Relaxed structures: I-42d CaGeN2(100) on P21/m TiS3(101)

2 cells of CaGeN2(100) on 2 of TiS3(101), with [001] along [010]; the film is strained by −1.8% and −3.7% in the plane and +1.6% along its normal. The learned potential PET-MAD placed the film on the substrate, for up to three pairs of terminations. DFT then relaxed up to 6 Å on each side of the interface, with the rest of the substrate held and the rest of the film rigid, and the same atoms of each slab alone.

The strained slab of I-42d CaGeN2(100) alone (28 Ca, 28 Ge and 56 N atoms), relaxed in r2SCAN+rVV10:
112
Lattice="6.8057 0 0 0 10.6698 0 0 0 32" pbc="T T F"
N 0.114 1.759 6.789
N 2.691 3.472 6.769
N 0.114 7.093 6.789
N 2.691 8.807 6.769
Ca 4.85 2.107 7.486
Ca 4.85 7.442 7.486
Ca 0.204 4.945 7.569
Ca 0.204 10.28 7.569
Ge 1.567 2.261 7.653
Ge 1.567 7.596 7.653
Ge 3.243 4.615 7.991
Ge 3.242 9.95 7.991
N 2.699 0.912 8.483
N 2.699 6.248 8.483
N 4.617 4.03 8.996
N 4.617 9.365 8.996
N 1.312 3.239 9.287
N 1.313 8.573 9.287
N 6.091 1.039 9.524
N 6.091 6.374 9.524
Ca 3.513 2.398 10.405
Ca 3.513 7.733 10.405
Ge 0.129 2.392 10.474
Ge 5.24 5.063 10.47
Ge 0.129 7.726 10.474
Ge 5.24 10.398 10.47
Ca 1.718 5.098 10.59
Ca 1.717 10.433 10.59
N 6.053 3.716 11.423
N 6.053 9.051 11.423
N 4.232 0.599 11.787
N 4.232 5.934 11.787
N 0.812 1.439 11.937
N 0.811 6.774 11.937
N 2.635 3.657 12.288
N 2.635 8.992 12.288
Ge 1.78 2.322 13.236
Ca 5.179 2.322 13.237
Ca 0.087 4.989 13.238
Ge 3.492 4.99 13.237
Ge 1.78 7.657 13.236
Ca 5.179 7.657 13.237
Ca 0.087 10.324 13.238
Ge 3.492 10.325 13.237
N 2.634 0.988 14.185
N 2.634 6.323 14.185
N 0.938 3.245 14.618
N 4.33 4.066 14.621
N 0.938 8.58 14.618
N 4.33 9.401 14.621
N 6.038 0.99 15.05
N 6.038 6.324 15.05
Ge 0.089 2.323 16
Ca 3.49 2.322 16
Ca 1.776 4.989 15.999
Ge 5.183 4.99 15.998
Ge 0.089 7.658 16
Ca 3.49 7.657 16
Ca 1.776 10.324 15.999
Ge 5.183 10.325 15.998
N 6.037 3.655 16.947
N 6.037 8.99 16.947
N 4.341 0.578 17.381
N 0.928 1.399 17.383
N 4.341 5.913 17.381
N 0.928 6.734 17.383
N 2.635 3.657 17.812
N 2.635 8.992 17.812
Ge 1.78 2.322 18.76
Ca 5.179 2.322 18.761
Ca 0.087 4.989 18.762
Ge 3.492 4.99 18.762
Ge 1.78 7.657 18.76
Ca 5.179 7.657 18.761
Ca 0.087 10.324 18.762
Ge 3.492 10.325 18.762
N 2.634 0.988 19.709
N 2.634 6.323 19.709
N 0.827 3.206 20.071
N 0.827 8.541 20.071
N 4.243 4.049 20.206
N 4.243 9.384 20.206
N 6.061 0.939 20.577
N 6.061 6.274 20.577
Ca 1.699 4.897 21.418
Ca 1.699 10.232 21.418
Ge 0.124 2.267 21.53
Ge 5.235 4.932 21.521
Ge 0.124 7.601 21.53
Ge 5.235 10.267 21.521
Ca 3.483 2.261 21.588
Ca 3.483 7.596 21.588
N 6.09 3.623 22.474
N 6.09 8.958 22.474
N 1.295 1.417 22.73
N 1.295 6.751 22.73
N 4.606 0.625 22.995
N 4.606 5.959 22.995
N 2.682 3.754 23.517
N 2.682 9.089 23.517
Ge 3.242 0.041 24.012
Ge 3.242 5.376 24.012
Ge 1.567 2.402 24.344
Ge 1.567 7.737 24.344
Ca 0.156 5.055 24.412
Ca 0.156 10.389 24.412
Ca 4.858 2.554 24.489
Ca 4.858 7.889 24.489
N 2.724 1.206 25.227
N 0.109 2.899 25.214
N 2.724 6.541 25.227
N 0.109 8.234 25.214

The interface (28 Ca, 28 Ge, 56 N, 72 S and 24 Ti atoms), relaxed in r2SCAN+rVV10:
208
Lattice="6.8057 0 0 0 10.6698 0 0 0 57.6" pbc="T T F"
S 0.853 8.018 6.743
S 4.255 8.018 6.743
S 2.556 0.079 6.95
S 5.959 0.079 6.95
S 2.557 3.167 7.772
S 5.96 3.167 7.772
Ti 0.853 1.342 8.068
Ti 4.256 1.342 8.068
S 0.852 6.791 8.372
S 4.255 6.791 8.372
Ti 2.554 8.608 8.444
Ti 5.957 8.608 8.444
S 0.853 10.007 9.531
S 4.255 10.007 9.531
S 2.557 2.26 9.614
S 5.96 2.26 9.614
S 0.85 5.128 10.859
S 4.253 5.128 10.859
S 2.554 7.896 11.033
S 5.957 7.896 11.033
Ti 0.851 9.359 12.034
Ti 4.253 9.359 12.034
S 2.552 0.507 12.082
S 5.955 0.507 12.082
S 0.851 3.922 12.497
S 4.253 3.922 12.497
Ti 2.552 5.74 12.546
Ti 5.955 5.74 12.546
S 0.851 7.191 13.564
S 4.253 7.191 13.564
S 2.552 9.99 13.728
S 5.955 9.99 13.728
S 0.851 2.246 14.936
S 4.253 2.246 14.936
S 2.552 5.045 15.1
S 5.955 5.045 15.1
Ti 0.851 6.496 16.118
Ti 4.253 6.496 16.118
S 2.552 8.314 16.167
S 5.955 8.314 16.167
S 0.851 1.059 16.582
S 4.253 1.059 16.582
Ti 2.552 2.877 16.63
Ti 5.955 2.877 16.63
S 0.851 4.328 17.648
S 4.253 4.328 17.648
S 2.552 7.127 17.812
S 5.955 7.127 17.812
S 0.851 10.053 19.02
S 4.253 10.053 19.02
S 2.552 2.182 19.184
S 5.955 2.182 19.184
Ti 0.851 3.633 20.203
Ti 4.253 3.633 20.203
S 2.552 5.451 20.251
S 5.955 5.451 20.251
Ti 2.552 0.013 20.714
Ti 5.955 0.013 20.714
S 0.851 8.865 20.666
S 4.253 8.865 20.666
S 0.851 1.465 21.732
S 4.253 1.465 21.732
S 2.552 4.264 21.897
S 5.955 4.264 21.897
S 0.851 7.189 23.104
S 4.253 7.189 23.104
S 2.552 9.988 23.269
S 5.955 9.988 23.269
Ti 0.851 0.77 24.287
Ti 4.253 0.77 24.287
S 2.552 2.587 24.335
S 5.955 2.587 24.335
S 0.851 6.002 24.75
S 4.253 6.002 24.75
Ti 2.552 7.82 24.798
Ti 5.955 7.82 24.798
S 0.836 9.301 25.796
S 4.259 9.283 25.804
S 2.546 1.408 25.983
S 5.957 1.382 25.979
S 2.518 7.168 27.255
S 4.301 4.104 27.424
S 5.994 7.154 27.41
S 0.732 4.327 27.657
Ti 4.176 8.593 28.271
Ti 0.848 8.685 28.298
S 2.604 10.489 28.328
Ti 2.768 5.168 28.609
S 5.959 10.531 28.564
S 1.483 3.15 29.185
Ti 5.764 4.842 29.208
S 4.169 6.482 29.937
S 5.859 9.013 29.964
S 2.486 9.283 29.97
S 1.199 6.606 30.184
N 0.025 5.584 30.6
S 4.94 3.207 30.756
N 5.843 9.282 31.533
N 1.621 7.318 31.594
N 1.175 1.443 31.747
Ca 0.793 3.803 32.247
Ca 5.861 1.263 32.497
Ca 6.031 6.91 32.507
Ca 1.173 9.489 32.586
Ge 4.152 4.22 32.661
Ge 2.817 6.472 32.744
Ge 4.232 9.534 32.692
Ge 2.508 1.339 32.87
N 3.854 7.84 33.445
N 3.556 2.694 33.54
N 5.422 4.902 33.823
N 5.214 10.251 34.096
N 2.03 5.691 34.198
N 2.135 0.339 34.377
N 0.15 2.561 34.423
N 0.246 8.016 34.43
Ge 6.091 3.912 35.319
Ca 4.351 1.263 35.404
Ca 2.571 3.875 35.445
Ca 4.522 6.487 35.377
Ge 0.996 6.634 35.409
Ge 6.091 9.275 35.395
Ge 0.952 1.239 35.476
Ca 2.851 9.142 35.468
N 0.043 5.304 36.294
N 0.031 10.622 36.406
N 5.167 3.062 36.735
N 5.142 8.35 36.738
N 1.691 2.218 36.877
N 1.714 7.553 36.859
N 3.509 5.314 37.215
N 3.509 10.649 37.215
Ge 2.654 1.314 38.163
Ca 6.053 1.315 38.164
Ca 0.961 3.982 38.165
Ge 4.365 3.981 38.165
Ge 2.654 6.649 38.163
Ca 6.053 6.649 38.164
Ca 0.961 9.317 38.165
Ge 4.365 9.316 38.165
N 3.508 2.649 39.112
N 3.508 7.984 39.112
N 1.812 0.391 39.546
N 5.204 4.905 39.548
N 1.812 5.726 39.546
N 5.204 10.24 39.548
N 0.106 2.647 39.977
N 0.106 7.982 39.977
Ge 0.963 1.314 40.927
Ca 4.364 1.315 40.927
Ca 2.65 3.982 40.926
Ge 6.057 3.982 40.925
Ge 0.963 6.649 40.927
Ca 4.364 6.649 40.927
Ca 2.65 9.317 40.926
Ge 6.057 9.317 40.925
N 0.105 5.316 41.874
N 0.105 10.651 41.874
N 1.802 2.238 42.31
N 5.215 3.059 42.308
N 1.802 7.573 42.31
N 5.215 8.393 42.308
N 3.509 5.314 42.739
N 3.509 10.649 42.739
Ge 2.654 1.314 43.687
Ca 6.053 1.315 43.688
Ca 0.961 3.982 43.69
Ge 4.365 3.981 43.689
Ge 2.654 6.649 43.687
Ca 6.053 6.649 43.688
Ca 0.961 9.317 43.69
Ge 4.365 9.316 43.689
N 3.508 2.649 44.637
N 3.508 7.984 44.637
N 5.335 4.867 44.998
N 5.335 10.201 44.998
N 1.927 0.354 45.161
N 1.927 5.689 45.161
N 0.172 2.586 45.514
N 0.172 7.921 45.514
Ca 4.225 1.145 46.319
Ca 4.225 6.48 46.319
Ge 6.039 3.893 46.408
Ge 6.039 9.228 46.408
Ge 0.947 1.229 46.496
Ca 2.597 3.837 46.52
Ge 0.947 6.564 46.496
Ca 2.597 9.172 46.52
N 0.061 5.214 47.442
N 0.061 10.549 47.442
N 4.894 3.002 47.573
N 4.894 8.337 47.573
N 1.646 2.227 47.945
N 1.646 7.562 47.945
N 3.404 5.258 48.395
N 3.404 10.593 48.395
Ca 5.891 1.376 49.064
Ca 5.891 6.711 49.064
Ge 2.8 1.494 49.202
Ge 4.544 3.972 49.172
Ge 2.8 6.829 49.202
Ge 4.544 9.307 49.172
Ca 1.173 4.167 49.463
Ca 1.173 9.502 49.463
N 1.057 1.064 50.596
N 1.057 6.399 50.596
N 0.591 2.136 50.851
N 0.591 7.471 50.851

The strained slab of I-42d CaGeN2(100) alone (28 Ca, 28 Ge and 56 N atoms), relaxed in r2SCAN+rVV10:
112
Lattice="6.8057 0 0 0 10.6698 0 0 0 34.56" pbc="T T F"
N 6.731 6.032 6.582
N 0.284 5.407 7.412
N 1.313 1.672 8.522
N 5.93 9.13 8.842
Ca 1.212 3.732 9.398
Ca 6.22 1.039 9.519
Ca 1.24 9.244 9.547
Ge 2.63 1.159 9.605
Ge 2.803 6.425 9.644
Ca 5.837 6.966 9.669
Ge 4.394 9.536 9.691
Ge 4.718 3.822 9.776
N 3.436 7.995 10.385
N 3.45 2.672 10.453
N 1.662 5.762 10.905
N 1.749 0.352 11.078
N 4.933 4.977 11.229
N 4.882 10.291 11.337
N 0.073 2.752 11.412
N 0.081 8.062 11.466
Ca 2.606 4.104 12.319
Ge 0.94 1.382 12.389
Ca 4.269 1.474 12.444
Ge 6.055 4.074 12.445
Ge 0.955 6.742 12.387
Ca 2.723 9.423 12.391
Ge 6.047 9.412 12.447
Ca 4.303 6.787 12.497
N 0.133 0.055 13.392
N 0.173 5.382 13.352
N 1.892 2.304 13.73
N 1.914 7.618 13.732
N 5.324 3.116 13.855
N 5.314 8.43 13.861
N 3.519 0.007 14.219
N 3.519 5.342 14.219
Ge 2.664 1.342 15.167
Ca 6.063 1.342 15.168
Ca 0.971 4.009 15.169
Ge 4.375 4.008 15.169
Ge 2.664 6.676 15.167
Ca 6.063 6.677 15.168
Ca 0.971 9.344 15.169
Ge 4.375 9.343 15.169
N 3.518 2.676 16.116
N 3.518 8.011 16.116
N 1.822 0.418 16.55
N 1.822 5.753 16.55
N 5.214 4.933 16.552
N 5.214 10.267 16.552
N 0.116 2.674 16.981
N 0.116 8.009 16.981
Ge 0.973 1.341 17.931
Ca 4.374 1.342 17.931
Ca 2.66 4.009 17.93
Ge 6.067 4.009 17.929
Ge 0.973 6.676 17.931
Ca 4.374 6.677 17.931
Ca 2.66 9.344 17.93
Ge 6.067 9.344 17.929
N 0.115 0.009 18.878
N 0.115 5.343 18.878
N 1.812 2.265 19.314
N 5.225 3.086 19.312
N 1.812 7.6 19.314
N 5.225 8.421 19.312
N 3.519 0.007 19.744
N 3.519 5.342 19.744
Ge 2.664 1.342 20.692
Ca 6.063 1.342 20.692
Ca 0.971 4.009 20.694
Ge 4.375 4.008 20.693
Ge 2.664 6.676 20.692
Ca 6.063 6.677 20.692
Ca 0.971 9.344 20.694
Ge 4.375 9.343 20.693
N 3.518 2.676 21.641
N 3.518 8.011 21.641
N 5.346 4.894 22.002
N 5.346 10.229 22.002
N 1.937 0.382 22.165
N 1.937 5.717 22.165
N 0.182 2.613 22.519
N 0.182 7.948 22.519
Ca 4.235 1.173 23.323
Ca 4.235 6.508 23.323
Ge 6.049 3.92 23.412
Ge 6.049 9.255 23.412
Ge 0.957 1.256 23.5
Ca 2.607 3.865 23.524
Ge 0.957 6.591 23.5
Ca 2.607 9.2 23.524
N 0.071 5.241 24.446
N 0.071 10.576 24.446
N 4.904 3.029 24.578
N 4.904 8.364 24.578
N 1.656 2.254 24.949
N 1.656 7.589 24.949
N 3.414 5.286 25.399
N 3.414 10.62 25.399
Ca 5.901 1.403 26.068
Ca 5.901 6.738 26.068
Ge 2.81 1.522 26.206
Ge 4.554 4 26.176
Ge 2.81 6.856 26.206
Ge 4.554 9.334 26.176
Ca 1.183 4.194 26.467
Ca 1.183 9.529 26.467
N 1.067 1.091 27.6
N 1.067 6.426 27.6
N 0.601 2.163 27.855
N 0.601 7.498 27.855

The interface (28 Ca, 28 Ge, 56 N, 72 S and 24 Ti atoms), relaxed in r2SCAN+rVV10:
208
Lattice="6.8057 0 0 0 10.6698 0 0 0 60.48" pbc="T T F"
S 0.852 8.312 6.712
S 4.255 8.312 6.712
S 0.851 6.827 8.126
S 4.254 6.827 8.126
Ti 2.554 8.596 8.527
Ti 5.956 8.596 8.527
S 0.852 10.064 9.357
S 4.254 10.064 9.357
S 0.846 5.111 10.665
S 4.249 5.111 10.665
S 2.553 7.864 10.899
S 5.955 7.864 10.899
S 2.552 0.485 11.863
S 5.955 0.485 11.863
Ti 0.849 9.354 11.857
Ti 4.252 9.354 11.857
S 0.855 3.904 12.301
S 4.257 3.904 12.301
Ti 2.552 5.718 12.372
Ti 5.955 5.718 12.372
S 0.852 7.164 13.395
S 4.255 7.164 13.395
S 2.552 9.99 13.539
S 5.955 9.99 13.539
S 0.851 2.246 14.746
S 4.253 2.246 14.746
S 2.552 5.045 14.911
S 5.955 5.045 14.911
Ti 0.851 6.496 15.929
Ti 4.253 6.496 15.929
S 2.552 8.314 15.977
S 5.955 8.314 15.977
S 0.851 1.059 16.392
S 4.253 1.059 16.392
Ti 2.552 2.877 16.44
Ti 5.955 2.877 16.44
S 0.851 4.328 17.459
S 4.253 4.328 17.459
S 2.552 7.127 17.623
S 5.955 7.127 17.623
S 0.851 10.053 18.83
S 4.253 10.053 18.83
S 2.552 2.182 18.995
S 5.955 2.182 18.995
Ti 0.851 3.633 20.013
Ti 4.253 3.633 20.013
S 2.552 5.451 20.061
S 5.955 5.451 20.061
Ti 2.552 0.013 20.525
Ti 5.955 0.013 20.525
S 0.851 8.865 20.476
S 4.253 8.865 20.476
S 0.851 1.465 21.543
S 4.253 1.465 21.543
S 2.552 4.264 21.707
S 5.955 4.264 21.707
S 0.851 7.189 22.915
S 4.253 7.189 22.915
S 2.552 9.988 23.079
S 5.955 9.988 23.079
Ti 0.851 0.77 24.097
Ti 4.253 0.77 24.097
S 2.552 2.587 24.146
S 5.955 2.587 24.146
S 0.851 6.002 24.561
S 4.253 6.002 24.561
Ti 2.552 7.82 24.609
Ti 5.955 7.82 24.609
S 0.851 9.271 25.627
S 4.253 9.271 25.627
S 2.552 1.4 25.791
S 5.955 1.4 25.791
S 0.864 4.279 26.972
S 4.246 4.278 26.972
S 5.957 7.126 27.149
S 2.553 7.117 27.156
Ti 0.853 8.578 28.178
Ti 4.253 8.579 28.177
S 2.555 10.385 28.237
S 5.957 10.387 28.303
S 0.866 3.104 28.638
S 4.252 3.105 28.64
Ti 5.96 4.908 28.641
Ti 2.557 4.902 28.675
S 4.261 6.404 29.645
S 0.85 6.402 29.654
S 5.955 9.129 29.91
S 2.551 9.195 29.892
S 5.962 4.129 31.057
S 2.55 3.957 31.21
Ti 0.929 5.523 31.934
Ti 4.143 5.518 31.913
S 2.588 7.364 32.333
S 5.954 7.086 32.809
S 5.912 5.175 33.72
S 2.486 5.916 33.806
N 1.504 3.639 35.321
N 5.784 5.334 35.316
N 1.354 8.692 35.279
N 5.587 10.191 35.391
Ca 3.436 10.219 35.827
Ca 5.789 1.785 36.122
Ge 2.395 2.203 36.127
Ca 5.606 7.705 36.124
Ge 0.365 9.999 36.197
Ca 3.648 4.783 36.333
Ge 0.456 4.662 36.366
Ge 1.988 7.616 36.52
N 1.288 0.807 36.857
N 1.414 6.056 37.189
N 3.301 8.338 37.513
N 6.494 3.728 37.73
N 2.894 2.99 37.792
N 0.033 9.134 37.845
N 4.738 0.691 38.034
N 4.814 6.051 38.054
Ca 0.648 1.996 38.948
Ca 2.231 10.008 38.914
Ge 3.898 2.022 39.016
Ge 5.574 4.662 39.037
Ge 3.962 7.364 39.011
Ge 5.66 10.058 38.992
Ca 2.157 4.709 39.104
Ca 0.386 7.325 39.134
N 4.804 8.702 39.944
N 4.695 3.372 39.999
N 6.437 0.321 40.41
N 3.006 1.086 40.377
N 6.388 5.6 40.438
N 3.048 6.475 40.373
N 1.35 3.376 40.824
N 1.35 8.711 40.824
Ge 2.206 2.043 41.774
Ca 5.607 2.044 41.774
Ge 0.494 4.711 41.772
Ca 3.894 4.711 41.773
Ge 2.206 7.378 41.774
Ca 5.607 7.379 41.774
Ge 0.494 10.046 41.772
Ca 3.894 10.046 41.773
N 1.349 0.711 42.721
N 1.349 6.046 42.721
N 3.045 2.967 43.157
N 6.458 3.788 43.155
N 3.045 8.302 43.157
N 6.458 9.123 43.155
N 4.753 0.709 43.586
N 4.753 6.044 43.586
Ca 0.491 2.044 44.535
Ge 3.897 2.044 44.534
Ca 2.204 4.712 44.537
Ge 5.609 4.711 44.536
Ca 0.491 7.379 44.535
Ge 3.897 7.378 44.534
Ca 2.204 10.046 44.537
Ge 5.609 10.046 44.536
N 4.751 3.378 45.483
N 4.751 8.713 45.483
N 6.448 0.3 45.919
N 3.055 1.121 45.917
N 6.448 5.635 45.919
N 3.055 6.455 45.917
N 1.35 3.376 46.349
N 1.35 8.711 46.349
Ge 2.206 2.043 47.298
Ca 5.607 2.044 47.299
Ge 0.494 4.711 47.297
Ca 3.894 4.711 47.298
Ge 2.206 7.378 47.298
Ca 5.607 7.379 47.299
Ge 0.494 10.046 47.297
Ca 3.894 10.046 47.298
N 1.349 0.711 48.246
N 1.349 6.046 48.246
N 6.347 3.827 48.608
N 6.347 9.162 48.608
N 2.958 2.984 48.742
N 2.958 8.319 48.742
N 4.775 0.759 49.114
N 4.775 6.094 49.114
Ca 0.414 2.136 49.955
Ca 0.414 7.471 49.955
Ge 3.949 2.102 50.057
Ca 2.198 4.773 50.124
Ge 5.644 4.767 50.067
Ge 3.949 7.437 50.057
Ca 2.198 10.107 50.124
Ge 5.644 10.102 50.067
N 4.804 3.41 51.01
N 4.804 8.745 51.01
N 0.01 0.282 51.267
N 0.01 5.617 51.267
N 3.32 1.074 51.531
N 3.32 6.409 51.531
N 1.397 3.279 52.053
N 1.397 8.614 52.053
Ge 1.957 1.658 52.548
Ge 1.957 6.993 52.548
Ca 5.676 1.979 52.949
Ge 0.281 4.632 52.881
Ca 5.676 7.314 52.949
Ge 0.281 9.967 52.881
Ca 3.572 4.48 53.025
Ca 3.572 9.815 53.025
N 1.439 0.492 53.763
N 5.629 4.135 53.75
N 1.439 5.827 53.763
N 5.629 9.47 53.75
